Relaxed crystal structures

TaRh31 (Pm-3m), relaxed in r2SCAN:
{"group": "Pm-3m", "cell": {"a": 7.619}, "sites": [["Ta", "1a", 0, 0, 0], ["Rh", "1b", 0.5, 0.5, 0.5], ["Rh", "3c", 0, 0.5, 0.5], ["Rh", "3d", 0.5, 0, 0], ["Rh", "12i", 0, 0.2501, 0.2501], ["Rh", "12j", 0.5, 0.25, 0.25]]}

Rh31Sn (Pm-3m), relaxed in r2SCAN:
{"group": "Pm-3m", "cell": {"a": 7.633}, "sites": [["Rh", "1a", 0, 0, 0], ["Rh", "3c", 0, 0.5, 0.5], ["Rh", "3d", 0.5, 0, 0], ["Rh", "12i", 0, 0.2496, 0.2496], ["Rh", "12j", 0.5, 0.2457, 0.2457], ["Sn", "1b", 0.5, 0.5, 0.5]]}

MgRh31 (Pm-3m), relaxed in r2SCAN:
{"group": "Pm-3m", "cell": {"a": 7.61}, "sites": [["Mg", "1a", 0, 0, 0], ["Rh", "1b", 0.5, 0.5, 0.5], ["Rh", "3c", 0, 0.5, 0.5], ["Rh", "3d", 0.5, 0, 0], ["Rh", "12i", 0, 0.2524, 0.2524], ["Rh", "12j", 0.5, 0.25, 0.25]]}

ZrRh31 (Pm-3m), no spin, relaxed in r2SCAN:
{"group": "Pm-3m", "cell": {"a": 7.636}, "sites": [["Rh", "1a", 0, 0, 0], ["Rh", "3c", 0, 0.5, 0.5], ["Rh", "3d", 0.5, 0, 0], ["Rh", "12i", 0, 0.2498, 0.2498], ["Rh", "12j", 0.5, 0.2472, 0.2472], ["Zr", "1b", 0.5, 0.5, 0.5]]}

Rh31Cu (Pm-3m), no spin, relaxed in r2SCAN:
{"group": "Pm-3m", "cell": {"a": 7.591}, "sites": [["Cu", "1a", 0, 0, 0], ["Rh", "1b", 0.5, 0.5, 0.5], ["Rh", "3c", 0, 0.5, 0.5], ["Rh", "3d", 0.5, 0, 0], ["Rh", "12i", 0, 0.2505, 0.2505], ["Rh", "12j", 0.5, 0.25, 0.25]]}

WRh31 (Pm-3m), relaxed in r2SCAN:
{"group": "Pm-3m", "cell": {"a": 7.609}, "sites": [["W", "1a", 0, 0, 0], ["Rh", "1b", 0.5, 0.5, 0.5], ["Rh", "3c", 0, 0.5, 0.5], ["Rh", "3d", 0.5, 0, 0], ["Rh", "12i", 0, 0.2487, 0.2487], ["Rh", "12j", 0.5, 0.2499, 0.2499]]}

Rh31Zn (Pm-3m), relaxed in r2SCAN:
{"group": "Pm-3m", "cell": {"a": 7.6}, "sites": [["Rh", "1a", 0, 0, 0], ["Rh", "3c", 0, 0.5, 0.5], ["Rh", "3d", 0.5, 0, 0], ["Rh", "12i", 0, 0.25, 0.25], ["Rh", "12j", 0.5, 0.2488, 0.2488], ["Zn", "1b", 0.5, 0.5, 0.5]]}

LiRh31 (Pm-3m), relaxed in r2SCAN:
{"group": "Pm-3m", "cell": {"a": 7.59}, "sites": [["Li", "1a", 0, 0, 0], ["Rh", "1b", 0.5, 0.5, 0.5], ["Rh", "3c", 0, 0.5, 0.5], ["Rh", "3d", 0.5, 0, 0], ["Rh", "12i", 0, 0.2504, 0.2504], ["Rh", "12j", 0.5, 0.2498, 0.2498]]}

Rh31Sb (Pm-3m), relaxed in r2SCAN:
{"group": "Pm-3m", "cell": {"a": 7.634}, "sites": [["Rh", "1a", 0, 0, 0], ["Rh", "3c", 0, 0.5, 0.5], ["Rh", "3d", 0.5, 0, 0], ["Rh", "12i", 0, 0.2494, 0.2494], ["Rh", "12j", 0.5, 0.2461, 0.2461], ["Sb", "1b", 0.5, 0.5, 0.5]]}

HfRh31 (Pm-3m), relaxed in r2SCAN:
{"group": "Pm-3m", "cell": {"a": 7.632}, "sites": [["Hf", "1a", 0, 0, 0], ["Rh", "1b", 0.5, 0.5, 0.5], ["Rh", "3c", 0, 0.5, 0.5], ["Rh", "3d", 0.5, 0, 0], ["Rh", "12i", 0, 0.2523, 0.2523], ["Rh", "12j", 0.5, 0.2501, 0.2501]]}

WRh31 (Pm-3m), relaxed in revTPSS:
{"group": "Pm-3m", "cell": {"a": 7.576}, "sites": [["W", "1a", 0, 0, 0], ["Rh", "1b", 0.5, 0.5, 0.5], ["Rh", "3c", 0, 0.5, 0.5], ["Rh", "3d", 0.5, 0, 0], ["Rh", "12i", 0, 0.249, 0.249], ["Rh", "12j", 0.5, 0.2499, 0.2499]]}
